Relaxed structures: amorphous Ga44Si30Zn26 oxide

A learned potential made each cell by melting and quenching, and DFT then relaxed it at 0 K.

A cell of the glass, with its volume free (Ga18O62Si12Zn11), relaxed in r2SCAN+rVV10:
103
Lattice="11.1197 0 0 0 11.1197 0 0 0 11.1197" pbc="T T T"
Ga 1.351 6.81 0.217
Zn 5.446 3.113 0.336
Si 9.208 5.786 0.346
O 3.953 7.18 0.298
Zn 0.374 0.703 0.395
O 10.755 6.136 0.443
Si 5.244 8.145 0.515
O 5.775 1.096 0.635
O 4.536 9.542 0.959
O 8.658 9.222 1.183
Si 2.736 1.793 1.336
Zn 2.522 9.608 1.367
O 1.136 1.912 1.605
O 3.633 3.041 1.745
O 6.592 3.771 1.747
Ga 6.356 5.622 1.736
O 8.335 5.993 1.722
O 6.147 7.566 1.738
O 1.842 6.263 1.938
Ga 5.086 11.086 1.874
O 10.543 11.064 1.906
O 3.286 0.41 1.999
Si 9.691 9.768 2.327
Zn 7.967 7.863 2.407
O 8.309 1.415 2.901
O 4.888 5.487 2.95
O 10.393 8.415 2.852
Zn 0.631 5.142 3.021
Zn 10.873 1.548 3.067
Ga 7.377 2.949 3.119
Ga 3.308 6.368 3.051
O 1.784 9.589 3.083
Zn 4.455 3.621 3.316
O 6.187 10.737 3.256
O 11.06 3.463 3.586
O 8.715 10.11 3.609
Si 7.611 0.187 3.755
O 5.834 2.437 4.013
O 8.214 4.195 4.133
O 3.564 7.939 4.083
O 10.296 6 4.189
O 7.846 7 4.159
O 2.357 5.254 4.263
Si 2.203 8.894 4.424
Si 8.74 5.643 4.459
Ga 10.575 7.84 4.566
O 10.819 1.261 5.053
O 1.152 7.882 5.105
O 3.607 3.209 5.234
O 7.632 0.601 5.33
Ga 10.93 3.129 5.378
Si 2.583 4.414 5.62
Ga 5.258 2.388 5.718
Zn 4.531 7.92 5.696
O 2.684 9.844 5.677
O 9.394 8.328 5.916
Ga 9.26 1.017 5.989
O 5.895 6.682 6.009
Ga 7.639 7.42 6.062
O 8.541 5.696 6.155
O 1.136 4.052 6.302
O 9.312 2.895 6.432
O 5.09 0.831 6.554
O 6.139 3.81 6.647
Ga 7.989 4.082 6.873
O 3.299 5.265 6.852
Ga 5.147 5.352 7.049
Si 2.797 9.599 7.294
O 4.197 8.71 7.406
O 9.52 11.023 7.44
Ga 9.229 9.18 7.529
O 7.453 8.491 7.602
Si 4.5 0.687 8.031
O 1.514 8.948 7.993
O 3.099 10.998 8.051
Zn 1.763 4.9 8.327
Zn 5.787 9.04 8.52
O 4.197 2.143 8.634
O 7.914 4.566 8.696
O 5.273 6.094 8.715
O 1.711 3.153 8.965
O 5.588 11 8.967
O 10.002 8.754 9.131
Ga 9.64 0.563 9.178
O 9.486 2.364 9.253
Ga 0.615 9.321 9.527
Si 3.052 2.7 9.665
Ga 6.885 6.115 9.668
O 0.157 0.008 9.836
Si 8.363 3.375 9.791
O 2.188 6.067 9.807
O 6.988 2.546 10.04
O 8.214 10.832 10.005
Ga 6.703 0.703 10.248
Ga 4.055 5.745 10.239
O 8.477 6.753 10.319
O 6.212 8.271 10.29
O 3.928 3.896 10.364
Zn 8.469 8.825 10.439
O 2.817 1.564 10.817
O 8.945 4.229 11.033
O 5.906 5.398 11.043
O 1.361 8.702 11.119

A cell of the glass, with its volume free (Ga16O58Si12Zn10), relaxed in r2SCAN+rVV10:
96
Lattice="10.7094 0 0 0 10.7094 0 0 0 10.7094" pbc="T T T"
O 10.074 2.898 0.47
O 7.812 8.957 0.523
Si 9.092 1.664 0.74
Zn 5.856 2.111 0.94
O 1.751 4.631 0.901
Si 2.642 0.958 1.121
O 2.543 7.503 1.095
O 3.437 10.197 1.084
O 4.682 5.35 1.218
O 9.826 0.388 1.401
Ga 0.079 4.147 1.505
O 3.741 2.049 1.606
O 7.82 2.083 1.667
Zn 3.366 4.049 1.767
O 10.218 5.855 2.048
Si 7.348 8.69 2.036
O 5.746 8.395 2.138
O 0.578 9.064 2.289
O 1.493 0.892 2.35
Ga 4.658 9.788 2.43
Si 0.151 10.574 2.503
O 7.804 4.837 2.557
Zn 5.851 5.311 2.715
O 8.119 7.436 2.67
Ga 2.039 8.113 2.746
O 5.759 3.192 2.784
Si 8.844 6.038 2.897
O 7.59 9.95 3.034
O 5.424 0.523 3.274
Ga 7.563 3.04 3.303
O 0.159 3.579 3.285
O 3.333 9.198 3.556
Ga 4.511 2.26 3.835
O 3.131 3.654 3.754
Zn 0.639 5.444 3.874
O 10.255 0.013 4.011
Zn 1.572 2.384 4.022
O 1.947 6.81 4.028
Si 6.808 0.002 4.251
O 7.384 1.498 4.545
O 5.324 5.823 4.457
O 9.341 5.977 4.465
Zn 3.49 5.492 4.714
O 3.168 1.073 4.906
O 8.017 3.783 5.078
Ga 3.726 9.987 5.195
Zn 9.919 3.705 5.268
O 10.153 8.374 5.332
Si 9.697 9.933 5.314
O 5.678 9.959 5.352
O 0.358 2.145 5.53
O 8.055 9.989 5.464
O 5.132 2.487 5.626
Zn 1.438 7.772 5.738
O 0.736 4.846 5.758
Zn 6.28 5.713 6.047
Ga 9.07 6.982 6.011
Ga 6.888 2.722 6.113
O 7.257 7.405 6.293
O 2.941 8.894 6.34
O 2.922 6.033 6.53
Ga 3.554 1.983 6.574
Ga 6.816 9.144 6.659
O 10.255 10.612 6.662
Si 0.304 1.315 6.896
Si 1.885 4.812 6.927
O 2.758 3.496 7.024
O 6.384 4.245 7.282
O 1.799 1.007 7.397
O 7.448 1.696 7.644
O 9.389 6.207 7.613
O 0.885 7.573 7.593
O 10.108 2.174 7.941
Zn 2.862 7.681 7.911
O 4.272 1.004 8.008
O 1.054 5.051 8.304
O 6.577 9.877 8.297
Si 0.088 6.405 8.392
Si 8.683 2.243 8.665
Ga 5.935 1.134 8.818
Ga 2.681 0.378 8.86
Si 6.691 4.191 8.908
O 8.282 3.769 9.019
O 2.695 9.306 9.12
O 6.364 5.625 9.514
O 3.241 6.51 9.524
O 5.891 2.928 9.64
O 8.561 1.248 9.946
O 0.119 6.672 9.991
Ga 6.488 9.403 10.1
O 5.129 8.146 10.259
O 2.052 1.186 10.372
Ga 4.912 6.261 10.366
O 5.801 0.399 10.528
Ga 1.751 6.183 10.635
Ga 3.383 8.651 10.628

A cell of the glass, with its volume free (Ga18O62Si12Zn11), relaxed in r2SCAN+rVV10:
103
Lattice="11.0202 0 0 0 11.0202 0 0 0 11.0202" pbc="T T T"
O 7.124 1.096 0.004
Ga 1.333 8.914 0.004
Ga 1.122 1.54 0.292
Zn 7.228 7.322 0.353
O 4.203 4.458 0.636
Zn 4.342 9.103 0.575
O 9.346 10.871 0.58
O 10.679 8.302 0.673
O 8.05 5.731 0.921
Zn 10.07 5.857 0.944
O 2.838 1.673 1.088
O 2.606 8.809 1.304
O 5.803 8.262 1.437
O 6.811 3.185 1.531
O 5.16 0.918 1.734
O 0.156 1.358 1.828
O 8.262 8.421 1.964
Si 9.897 0.388 2.051
Ga 6.901 1.388 2.207
Si 4.068 4.65 2.245
Ga 7.175 4.833 2.229
Si 3.807 1.537 2.405
Zn 2.524 7.373 2.547
O 8.641 1.117 2.735
O 2.839 5.581 2.659
O 10.512 6.468 2.672
Ga 9.986 8.309 2.654
Si 6.794 8.6 2.725
O 5.455 5.379 2.776
O 3.933 3.115 2.92
O 10.577 10.117 2.892
O 6.737 10.171 3.166
O 3.199 0.523 3.507
Zn 1.425 10.465 3.66
O 7.845 5.209 3.915
O 6.504 7.672 3.984
O 1.956 8.547 4.007
O 6.274 1.654 4.193
Ga 9.544 5.901 4.193
O 9.383 7.829 4.464
Ga 6.136 5.952 4.625
Ga 6.399 10.822 4.802
O 5.489 4.2 5.146
O 1.504 0.534 5.345
O 10.308 4.685 5.313
Si 5.711 2.632 5.402
O 2.3 5.638 5.414
Ga 1.96 7.436 5.421
Ga 3.401 0.578 5.53
Zn 3.428 4.141 5.59
O 4.126 2.283 5.746
O 4.896 10.501 5.726
O 9.962 1.907 5.885
O 5.008 6.581 5.988
O 0.184 7.066 6.044
Si 9.957 8.133 5.988
O 10.67 9.6 6.013
Zn 9.567 0.099 6.163
O 7.626 10.867 6.24
Ga 0.689 1.866 6.407
Ga 0.736 5.138 6.354
Zn 9.144 3.543 6.494
O 6.647 2.223 6.678
O 1.589 3.42 6.741
O 7.714 4.711 6.835
Zn 1.425 10.001 6.885
O 8.8 7.923 7.02
O 2.307 8.189 7.103
O 3.058 10.964 7.372
Si 7.186 0.905 7.452
Si 5.128 7.063 7.499
O 5.534 8.633 7.691
O 0.544 0.542 7.795
Ga 4.599 10.176 7.816
O 1.376 5.764 8.089
O 10.274 3.739 8.266
Si 7.296 5.126 8.313
O 6.465 6.531 8.276
Zn 7.525 8.344 8.254
O 6.002 0.292 8.366
O 8.471 1.085 8.383
O 3.855 6.623 8.411
Si 2.29 7.093 8.369
Zn 1.138 3.968 8.855
O 6.366 4.149 9.183
O 8.606 5.532 9.219
O 10.226 9.824 9.195
Si 0.174 0.083 9.275
Si 9.578 4.295 9.632
O 1.84 7.847 9.682
O 10.66 1.443 10.022
O 4.481 10.079 10.001
O 1.897 2.807 10.096
O 7.764 8.629 10.111
Ga 8.804 1.293 10.218
O 4.991 2.233 10.152
Ga 5.532 0.491 10.272
O 8.616 3.163 10.385
O 1.341 10.728 10.411
O 10.755 4.786 10.621
Ga 6.64 3.143 10.663
Ga 9.358 9.217 10.721
Ga 3.526 2.992 10.85
